Relaxed structures: amorphous SiO2/HfO2 with an oxide layer of 75% B and 25% Th

Each slab has the added oxide between SiO2 below and HfO2 above. Learned potentials melted, quenched and relaxed it. DFT then relaxed only its middle, for up to 12 steps.

A slab (B6Hf24O109Si24Th2), relaxed in r2SCAN:
165
Lattice="10.5 0 0 0 10.5 0 0 0 29" pbc="T T F"
O 7.371 4.934 5.335
O 4.651 5.591 5.307
O 2.756 3.813 5.543
O 6.246 7.569 5.522
O 1.428 1.684 5.582
O 9.384 2.866 5.577
O 9.777 0.232 5.847
Si 6.162 5.963 5.824
O 4.251 1.66 6.009
Si 3.29 5.213 6.126
O 2.093 6.323 6.138
O 6.211 10.37 6.148
Si 10.389 1.69 6.151
Si 2.782 2.344 6.231
O 6.855 2.518 6.187
Si 8.045 3.649 6.164
O 8.3 8.687 6.295
O 0.492 8.458 6.485
Si 6.706 8.83 6.468
Si 5.757 1.38 6.622
Si 9.676 9.382 6.731
Si 1.117 7.121 7.177
O 6.214 5.723 7.43
O 8.59 4.231 7.603
O 3.717 4.89 7.656
O 10.267 6.33 7.663
O 10.495 1.789 7.782
O 2.528 2.356 7.85
O 6.161 8.542 7.965
O 5.701 1.542 8.235
O 9.468 9.701 8.301
Si 9.78 4.975 8.429
O 2.06 7.514 8.448
O 0.676 4.146 8.467
Si 5.046 5.304 8.461
Si 1.121 2.605 8.624
O 3.894 9.168 8.904
O 5.63 3.979 9.233
Si 5.188 8.234 9.192
O 4.811 6.645 9.347
O 1.364 9.938 9.339
Si 2.446 8.734 9.45
Si 5.964 2.41 9.554
Si 10.291 9.656 9.662
O 9.293 5.602 9.864
O 7.48 1.97 9.995
O 1.075 2.155 10.159
O 10.355 8.134 10.227
O 9.633 0.295 10.598
O 5.739 8.709 10.616
O 4.987 1.901 10.765
Si 9.463 6.908 10.854
Si 8.272 1.063 11.09
O 8.07 7.711 11.107
O 2.691 8.442 11.069
Si 1.699 1.876 11.615
Si 6.975 8.783 11.63
O 2.487 0.467 11.716
O 7.403 10.341 11.695
O 2.795 3.063 11.766
O 5.189 4.19 11.881
Si 4.386 2.782 11.979
O 8.645 2.154 12.219
O 10.179 6.428 12.215
Si 2.739 9.494 12.301
O 7.141 5.41 12.541
O 0.639 1.864 12.829
B 6.008 4.715 12.825
O 6.569 8.31 13.122
O 4.079 9.552 13.254
Si 9.699 2.327 13.433
O 1.591 9.062 13.382
O 4.495 2.278 13.511
O 9.867 3.837 13.957
Hf 6.968 6.682 14.058
O 5.632 4.765 14.164
Th 0.407 5.75 14.173
O 2.45 4.874 14.456
O 9.092 1.331 14.602
B 4.262 9.623 14.606
Hf 3.845 3.596 14.874
O 8.724 6.91 14.908
Si 1.654 9.264 14.991
O 5.351 10.204 15.154
O 1.366 0.294 15.434
O 0.673 8.127 15.537
O 3.271 9.107 15.484
B 8.221 1.67 15.602
O 5.856 6.842 15.718
O 2.682 2.235 15.926
O 7.157 0.889 15.997
B 5.947 0.337 16.221
B 2.16 1.056 16.274
O 8.372 2.861 16.252
O 10.486 5.663 16.53
O 4.871 3.869 16.565
Hf 9.504 7.72 16.675
B 5.545 7.058 16.972
Th 7.23 4.42 17.194
O 8.846 9.522 17.252
O 2.426 0.448 17.538
O 5.309 0.427 17.468
O 8.037 6.59 17.566
O 5.431 8.276 17.593
O 5.378 6.005 17.906
Hf 0.429 4.414 18.017
O 2.372 5.145 18.014
O 2.205 8.065 17.953
Hf 3.712 9.295 18.069
O 0.876 2.556 18.397
Hf 4.119 4.154 18.407
O 9.022 4.429 18.596
O 6.06 3.166 18.772
O 10.049 7.88 18.778
Hf 8.942 9.647 19.175
O 3.602 2.507 19.311
Hf 1.9 1.257 19.362
Hf 5.545 1.349 19.356
Hf 8.905 6.344 19.449
Hf 2.312 6.72 19.383
Hf 5.827 7.182 19.597
O 3.956 8.01 19.709
O 7.585 8.138 19.721
O 0.269 0.033 19.848
O 3.811 0.073 19.768
O 7.244 0.296 19.794
O 0.455 5.574 19.783
O 7.076 5.552 19.941
O 3.915 5.471 19.965
O 5.539 1.406 21.545
O 9.048 1.409 21.543
O 2.045 6.656 21.547
O 5.542 6.657 21.547
O 9.045 6.66 21.545
O 2.044 1.408 21.551
O 2.043 4.134 21.741
O 5.54 4.135 21.736
O 9.041 4.137 21.738
O 2.045 9.383 21.739
O 5.541 9.385 21.743
O 9.044 9.389 21.739
Hf 0.296 0.005 22.032
Hf 3.792 0.004 22.036
Hf 7.292 0.003 22.03
Hf 0.292 5.254 22.031
Hf 3.791 5.255 22.032
Hf 7.291 5.254 22.03
Hf 2.042 2.67 23.133
Hf 5.54 2.669 23.126
Hf 9.042 2.668 23.126
Hf 2.043 7.919 23.13
Hf 5.542 7.918 23.131
Hf 9.043 7.921 23.127
O 0.292 1.379 23.502
O 3.793 1.38 23.505
O 7.293 1.379 23.496
O 0.293 6.631 23.499
O 3.792 6.629 23.503
O 7.294 6.63 23.499
O 0.29 3.82 23.556
O 3.792 3.821 23.558
O 7.289 3.819 23.552
O 0.293 9.072 23.557
O 3.791 9.07 23.563
O 7.293 9.07 23.556

A slab (B6Hf24O109Si24Th2), relaxed in r2SCAN:
165
Lattice="10.5 0 0 0 10.5 0 0 0 29" pbc="T T F"
O 0.847 8.879 5.135
O 0.932 1.259 5.351
O 0.265 6.257 5.462
O 2.784 7.264 5.477
Si 1.23 7.497 5.905
Si 0.783 10.255 5.986
O 1.045 3.868 6.056
O 8.918 4.305 6.124
O 5.348 8.243 6.087
O 4.71 5.647 6.215
Si 4.135 7.156 6.334
Si 10.377 4.962 6.369
Si 1.398 2.364 6.479
O 9.794 10.191 6.582
O 8.168 1.87 6.705
O 2.973 2.084 6.781
O 4.761 0.127 6.871
O 6.418 3.913 6.902
O 2.071 10.156 7.004
Si 7.937 3.423 7.079
O 7.31 9.97 7.087
Si 5.804 9.42 7.155
Si 8.584 0.428 7.329
Si 3.33 0.616 7.411
Si 5.347 4.935 7.53
O 1.03 7.616 7.534
O 0.608 2.029 7.861
O 10.328 5.417 7.931
O 3.703 7.353 7.893
O 4.253 4.157 8.44
O 5.888 6.121 8.553
O 8.192 3.64 8.652
Si 0.256 6.779 8.7
O 5.713 8.797 8.659
O 9.165 0.664 8.851
Si 4.938 7.411 8.949
O 3.46 0.611 9.018
Si 10.476 1.532 9.264
O 9.614 7.678 9.435
O 1.435 6.517 9.827
O 2.434 2.806 9.865
Si 3.781 3.712 9.913
O 1.037 0.626 10.088
Si 8.407 3.126 10.149
Si 2.536 1.216 10.197
O 9.981 2.737 10.234
O 4.085 7.377 10.338
O 7.58 1.782 10.518
O 4.919 2.783 10.621
O 7.923 9.449 10.677
O 3.398 4.986 10.79
Si 2.763 6.479 10.796
Si 8.781 8.063 10.791
O 7.834 6.749 11.009
O 7.953 4.332 11.103
Si 7.392 0.369 11.299
O 5.789 0.339 11.528
O 3.273 1.012 11.621
B 8.014 5.569 11.668
Si 4.798 1.608 11.765
O 9.763 8.197 12.098
O 2.331 6.783 12.318
O 8.091 0.551 12.758
O 10.419 1.226 13.044
O 8.298 5.616 13.003
O 5.107 2.31 13.182
B 9.154 1.073 13.4
O 0.242 4.394 13.631
Si 10.073 8.255 13.688
O 3.69 4.55 13.888
Si 9.441 5.248 14.067
O 1.004 8.867 14.072
O 10.14 6.732 14.341
Si 4.323 3.126 14.364
Th 2.158 5.98 14.37
O 6.187 8.565 14.359
O 8.835 9.01 14.443
O 4.087 9.646 14.533
B 4.826 8.59 14.561
O 8.885 1.555 14.722
O 3.03 2.193 14.7
Th 0.879 2.398 14.78
O 4.171 7.456 15.027
Si 7.438 9.064 15.237
O 8.73 4.583 15.356
O 5.441 3.456 15.48
Hf 2.396 9.332 15.51
B 7.887 1.327 15.613
O 7.19 0.132 15.748
O 6.198 6.043 15.694
O 1.335 0.474 16.021
O 1.459 4.325 15.998
B 5.034 6.572 16.161
O 1.789 7.483 16.234
Hf 7.022 4.319 16.312
O 7.563 2.23 16.551
O 7.625 8.24 16.62
O 4.35 6.359 17.277
O 3.072 9.688 17.425
O 4.809 1.852 17.578
O 10.345 2.265 17.571
O 10.221 5.888 17.745
Hf 0.882 4.08 17.845
B 7.082 8.428 17.865
Hf 6.474 0.928 17.969
O 0.407 9.231 18.025
O 5.986 9.256 18.004
Hf 1.452 0.594 18.089
O 7.495 5.042 18.14
Hf 1.24 7.294 18.119
O 2.21 2.592 18.392
O 8.363 0.198 18.478
O 2.134 5.415 18.702
O 7.876 7.897 18.893
O 7.246 2.398 19.084
Hf 9.123 2.141 19.245
Hf 8.882 5.879 19.211
Hf 4.108 9.293 19.194
Hf 3.964 2.226 19.285
Hf 4.003 5.97 19.271
O 2.742 7.758 19.334
Hf 9.419 9.298 19.343
O 2.807 0.419 19.562
O 9.992 4.053 19.63
O 4.741 4.102 19.71
O 5.324 0.553 19.769
O 10.497 0.596 19.793
O 10.317 7.443 19.799
O 5.18 7.524 19.83
O 3.94 2.305 21.427
O 9.187 2.303 21.424
O 3.935 5.796 21.43
O 9.184 5.796 21.431
O 3.938 9.296 21.431
O 9.187 9.293 21.429
O 1.213 2.299 21.624
O 6.464 2.298 21.619
O 1.21 5.798 21.633
O 6.462 5.797 21.627
O 1.213 9.296 21.627
O 6.463 9.297 21.624
Hf 0.101 0.548 21.911
Hf 5.351 0.548 21.913
Hf 0.098 4.048 21.916
Hf 5.347 4.047 21.912
Hf 0.098 7.547 21.92
Hf 5.348 7.545 21.914
Hf 2.685 2.298 23.012
Hf 7.935 2.298 23.008
Hf 2.684 5.796 23.016
Hf 7.933 5.796 23.015
Hf 2.684 9.296 23.015
Hf 7.933 9.296 23.012
O 1.538 0.548 23.438
O 3.978 0.55 23.383
O 6.788 0.549 23.437
O 9.227 0.55 23.378
O 1.535 4.046 23.443
O 3.976 4.047 23.386
O 6.785 4.046 23.437
O 9.226 4.046 23.388
O 1.535 7.549 23.447
O 3.975 7.546 23.384
O 6.785 7.548 23.44
O 9.225 7.547 23.39
